Relaxed surfaces of Ti5SbIn2 (I4/mcm)

Miller indices refer to the conventional cell with roughly a = 10.6 Å, c = 5.5 Å. A slab's termination, or an adsorbate's site, needn't be the most stable one. Unless it was free, the lattice is the bulk crystal's, which may come from another functional.

A (100) slab (8 In, 4 Sb and 20 Ti atoms), relaxed in r2SCAN:
32
Lattice="5.4752 0 0 0 10.5932 0 0 0 25.6668" pbc="T T F"
Ti 2.738 4.454 7.651
Ti 0 6.139 7.651
In 0 3.373 8.268
In 2.738 7.22 8.268
Ti 2.738 2.467 9.392
Ti 0 8.126 9.392
Sb 1.369 0 10.115
Sb 4.106 0 10.115
Ti 1.369 5.297 10.121
Ti 4.106 5.297 10.121
Ti 0 2.463 11.016
Ti 2.738 8.131 11.016
In 2.738 3.559 11.929
In 0 7.034 11.929
Ti 2.738 0.817 12.658
Ti 0 9.776 12.658
Ti 0 4.479 13.009
Ti 2.738 6.114 13.009
In 0 1.737 13.737
In 2.738 8.856 13.737
Ti 2.738 2.834 14.65
Ti 0 7.759 14.65
Ti 1.369 0 15.545
Ti 4.106 0 15.545
Sb 1.369 5.297 15.551
Sb 4.106 5.297 15.551
Ti 0 2.83 16.275
Ti 2.738 7.764 16.275
In 2.738 1.924 17.398
In 0 8.67 17.398
Ti 0 0.842 18.015
Ti 2.738 9.751 18.015

A (100) slab with H added as an adsorbate (1 H, 8 In, 4 Sb and 20 Ti atoms, net moment 1.6 μB), relaxed in r2SCAN with the first 22 atoms held:
33
Lattice="5.4752 0 0 0 10.5932 0 0 0 25.6668" pbc="T T F"
Ti 2.738 4.454 6.401
Ti 0 6.139 6.401
In 0 3.373 7.018
In 2.738 7.22 7.018
Ti 2.738 2.467 8.142
Ti 0 8.126 8.142
Sb 1.369 0 8.865
Sb 4.106 0 8.865
Ti 1.369 5.297 8.871
Ti 4.106 5.297 8.871
Ti 0 2.463 9.766
Ti 2.738 8.131 9.766
In 2.738 3.559 10.679
In 0 7.034 10.679
Ti 2.738 0.817 11.408
Ti 0 9.776 11.408
Ti 0 4.479 11.759
Ti 2.738 6.114 11.759
In 0 1.737 12.487
In 2.738 8.856 12.487
Ti 2.738 2.834 13.4
Ti 0 7.759 13.4
Ti 1.369 0 14.311
Ti 4.106 0 14.306
Sb 1.369 5.297 14.302
Sb 4.106 5.297 14.298
Ti 5.413 2.821 15.022
Ti 2.799 7.773 15.022
In 2.667 1.936 16.12
In 0.071 8.657 16.12
Ti 5.327 0.794 16.821
Ti 2.886 9.799 16.821
H 4.106 0 17.994
